Relaxed surfaces of VGeSr2O6 (I4/mmm)

Miller indices refer to the conventional cell with roughly a = 5.4 Å, c = 7.5 Å. A slab's termination, or an adsorbate's site, needn't be the most stable one. Unless it was free, the lattice is the bulk crystal's, which may come from another functional.

A (101) slab (6 Ge, 36 O, 12 Sr and 6 V atoms), relaxed in r2SCAN:
60
Lattice="5.4018 0 0 -0.1279 9.4288 0 0 0 28.6804" pbc="T T F"
Ge 0.179 0.071 7.765
O 0.225 1.684 8.771
O 2.847 6.555 8.768
O 1.34 8.748 8.843
O 4.042 8.907 8.838
O 4.252 3.972 8.89
Sr 0.144 6.259 8.88
Sr 2.848 1.726 8.993
O 1.437 4.048 8.973
V 0.135 3.26 9.71
V 2.821 7.859 9.797
O 1.473 7.158 10.942
O 4.157 7.233 10.918
O 4.266 2.427 11.027
Sr 2.834 4.771 11.021
Sr 0.206 0.137 11.065
O 2.859 0.157 11.086
O 1.559 2.456 11.064
O 0.071 4.909 11.054
Ge 2.914 1.698 12.125
Ge 0.156 6.405 12.146
O 0.114 7.976 13.123
Sr 0.192 3.277 13.175
O 2.913 3.263 13.191
O 1.465 5.669 13.221
O 4.148 5.704 13.216
Sr 2.82 8.006 13.212
O 1.527 0.934 13.288
O 4.205 0.923 13.275
V 0.246 0.179 14.341
V 2.906 4.838 14.336
O 1.625 4.083 15.388
O 4.349 4.093 15.401
Sr 2.959 1.74 15.502
O 0.239 1.754 15.486
Sr 0.204 6.439 15.465
O 4.277 8.741 15.46
O 1.559 8.776 15.456
O 2.91 6.469 15.553
Ge 2.868 8.041 16.531
Ge 0.238 3.319 16.552
O 3.081 0.108 17.622
O 1.592 2.562 17.612
O 0.291 4.86 17.59
Sr 2.945 4.88 17.612
Sr 0.317 0.245 17.656
O 4.287 2.589 17.65
O 1.551 7.286 17.734
O 4.269 7.214 17.759
V 0.203 6.587 18.88
V 3.018 1.757 18.968
O 1.715 0.969 19.704
Sr 0.304 3.292 19.684
O 4.302 1.044 19.787
O 4.383 5.541 19.838
O 1.682 5.697 19.834
Sr 2.879 8.186 19.797
O 2.928 3.333 19.906
O 0.178 7.891 19.908
Ge 2.973 4.946 20.912

A (101) slab (6 Ge, 36 O, 12 Sr and 6 V atoms), relaxed in r2SCAN with the first 20 atoms held:
60
Lattice="5.4018 0 0 -0.1279 9.4288 0 0 0 27.603" pbc="T T F"
Ge 0.128 0.075 12.127
Ge 2.765 4.789 12.127
O 0.128 1.617 13.204
Sr 2.829 1.659 13.234
O 4.111 4.037 13.204
O 2.765 6.331 13.204
Sr 0.064 6.373 13.234
O 1.346 8.751 13.204
O 1.421 4.001 13.255
O 4.058 8.716 13.255
V 0.128 3.243 14.34
V 2.765 7.957 14.34
Sr 0.192 0.113 15.447
O 4.237 2.485 15.425
Sr 2.829 4.827 15.447
O 1.472 7.199 15.425
O 2.893 0.154 15.476
O 1.547 2.449 15.476
O 0.128 4.869 15.476
O 4.184 7.164 15.476
Ge 0.035 3.189 7.729
Ge 2.672 7.903 7.729
O 1.342 2.408 8.792
O 4.074 2.385 8.814
O -0.015 4.712 8.789
O 1.309 7.1 8.814
O 3.979 7.122 8.792
O 2.622 9.426 8.789
Sr 0.075 0.044 8.946
Sr 2.712 4.759 8.946
V 2.766 1.623 9.838
V 0.001 6.337 9.838
O 4.204 0.83 11.026
O 1.48 0.87 10.998
Sr 0.067 3.208 11.043
O 2.779 3.264 11.027
O 1.439 5.544 11.026
O 4.117 5.584 10.998
Sr 2.704 7.922 11.043
O 0.014 7.978 11.027
Ge 2.857 1.675 16.746
Ge 0.092 6.39 16.746
O 4.254 0.932 17.582
O 2.884 3.256 17.584
O 1.49 5.646 17.582
O 0.119 7.971 17.584
O 1.543 0.9 17.673
O 4.18 5.614 17.673
Sr 0.161 3.264 17.875
Sr 2.798 7.978 17.875
V 0.225 0.133 19.105
V 2.862 4.848 19.105
O 1.527 4.073 19.798
O 4.164 8.787 19.798
O 0.182 1.637 19.877
Sr 2.908 1.706 19.928
O 4.147 4.066 19.878
Sr 0.143 6.42 19.928
O 2.819 6.352 19.877
O 1.383 8.781 19.878
